Relaxed point defects in BaHfGe3O9 (P321)

Each is one defect in a periodic cell, named by the atoms that it adds and removes. Nearby atoms may have rearranged, and its site needn't be the most stable one. Unless it was free, the lattice is the bulk crystal's, which may come from another functional.

One interstitial H atom (Ba6Ge18HHf6O54, charge +1), loosely relaxed in r2SCAN:
85
Lattice="0 0 9.7097 12.1359 0 0 6.068 10.51 0" pbc="T T T"
H 12.672 2.389 0.327
O 6.087 1.823 0.583
O 4.594 4.328 0.551
O 7.481 4.369 0.566
Hf 12.151 6.996 0.697
O 12.21 1.834 1.023
O 16.833 9.592 1.157
O 7.564 9.797 1.205
O 8.839 1.054 1.343
O 2.594 2.338 1.372
O 6.842 7.141 1.368
O 10.708 7.878 1.843
Ge 7.179 1.467 1.903
Ge 3.799 3.566 1.906
O 12.105 5.328 1.884
Ge 7.273 5.483 1.9
O 13.644 7.797 1.857
Ge 9.884 0.008 2.364
Ge 7.221 8.553 2.417
Ge 1.23 1.939 2.466
O 2.939 5.012 2.495
O 8.956 5.469 2.499
O 12.42 10.508 2.495
Ge 13.374 5.01 3.039
Ge 9.823 6.941 3.032
Ge 13.288 9.044 3.036
O 4.657 2.605 3.091
O 7.569 2.686 3.106
O 6.022 5.186 3.1
O 10.904 0.988 3.427
O 12.913 3.323 3.491
O 8.615 8.193 3.495
O 14.969 9.522 3.483
O 1.576 0.664 3.597
O 5.931 8.833 3.586
Hf 6.078 3.492 4.269
O 13.612 6.067 4.407
O 10.673 6.197 4.367
O 12.259 8.66 4.395
Ba 10.074 3.453 4.625
Ba 4.13 6.975 4.712
Hf 6.064 10.493 4.81
Ba 10.15 10.467 4.847
O 6.108 1.81 5.429
O 4.589 4.294 5.429
O 7.537 4.339 5.431
Hf 12.173 6.96 5.55
O 11.991 1.656 6.029
O 16.818 9.565 6.009
O 7.587 9.786 6.019
O 8.877 1.081 6.219
O 2.519 2.318 6.224
O 6.863 7.104 6.176
Ge 7.202 1.463 6.746
Ge 3.742 3.517 6.749
O 12.1 5.266 6.727
Ge 7.283 5.457 6.749
O 13.63 7.751 6.744
O 10.712 7.862 6.675
Ge 9.905 0.004 7.23
Ge 1.101 1.899 7.247
Ge 7.246 8.527 7.195
O 12.439 10.501 7.319
O 2.906 4.948 7.406
O 8.951 5.466 7.392
O 4.632 2.575 7.937
Ge 13.334 4.952 7.926
O 6.017 5.178 7.933
Ge 9.827 6.953 7.88
Ge 13.286 9.035 7.883
O 7.561 2.684 7.963
O 8.614 8.208 8.316
O 14.97 9.487 8.317
O 1.521 0.668 8.445
O 10.821 0.923 8.436
O 12.864 3.26 8.411
O 5.946 8.761 8.383
Hf 6.042 3.485 9.101
O 10.661 6.211 9.225
O 12.232 8.682 9.235
O 13.568 6.042 9.27
Ba 9.878 3.5 9.392
Ba 4.058 6.934 9.567
Hf 6.083 10.34 9.591
Ba 4.055 0.001 9.672

One interstitial H atom (Ba6Ge18HHf6O54, charge -1), loosely relaxed in r2SCAN:
85
Lattice="0 0 9.7097 12.1359 0 0 6.068 10.51 0" pbc="T T T"
H 9.134 0.96 0.01
Ba 4.032 0.044 0.1
Ba 10.318 3.687 0.117
Hf 18.145 10.494 0.137
Ba 16.166 7.071 0.215
O 8.618 1.722 0.336
O 7.51 4.477 0.416
O 4.578 4.312 0.511
Hf 12.177 7.026 0.592
O 6.042 1.836 0.654
O 12.006 1.71 1.288
O 7.576 9.807 1.314
O 2.541 2.309 1.401
O 6.798 7.18 1.416
O 16.741 9.667 1.361
Ge 7.46 1.342 1.712
O 12.118 5.298 1.732
Ge 7.277 5.492 1.809
O 13.67 7.739 1.773
O 10.719 7.847 1.757
Ge 3.771 3.543 1.86
O 12.565 10.387 2.238
O 8.984 5.5 2.344
O 2.907 5.02 2.404
Ge 1.143 1.943 2.48
Ge 7.212 8.557 2.5
Ge 9.625 0.067 2.601
O 7.621 2.648 2.923
Ge 13.349 5.026 2.962
O 6.033 5.121 2.984
Ge 9.843 6.933 2.967
Ge 13.322 8.963 3.01
O 4.588 2.621 3.099
O 12.895 3.377 3.51
O 8.665 8.177 3.501
O 1.52 0.717 3.692
O 5.983 8.778 3.729
O 14.969 9.192 3.676
O 10.739 0.9 3.775
Hf 6.158 3.414 4.123
O 12.105 8.654 4.249
O 10.675 6.129 4.281
O 13.561 6.146 4.288
Hf 6.063 10.481 4.891
Ba 10.044 10.459 4.94
Ba 10.191 3.427 4.965
Ba 4.057 6.989 4.975
O 6.183 1.689 5.24
O 7.512 4.402 5.323
O 4.689 4.187 5.388
Hf 12.113 7 5.457
O 12.003 1.626 6.173
O 16.866 9.488 6.159
O 7.581 9.778 6.17
O 8.899 1.01 6.262
O 2.556 2.252 6.258
O 6.789 7.128 6.299
Ge 7.193 1.432 6.64
O 12.093 5.301 6.617
O 13.594 7.82 6.616
O 10.637 7.866 6.586
Ge 3.789 3.498 6.714
Ge 7.218 5.419 6.731
O 2.897 4.997 7.139
Ge 1.159 1.89 7.348
O 8.93 5.465 7.291
O 12.409 10.5 7.254
Ge 15.995 10.48 7.314
Ge 7.143 8.548 7.359
O 7.416 2.78 7.71
Ge 13.375 5.005 7.786
Ge 9.762 6.956 7.811
Ge 13.262 9.042 7.825
O 5.938 5.128 7.888
O 4.578 2.566 7.973
O 12.926 3.361 8.34
O 8.587 8.174 8.379
O 14.917 9.471 8.365
O 1.495 0.697 8.59
O 10.737 0.912 8.558
O 5.908 8.823 8.592
Hf 6.086 3.419 9.109
O 13.6 6.129 9.113
O 10.699 6.253 9.109
O 12.191 8.709 9.161
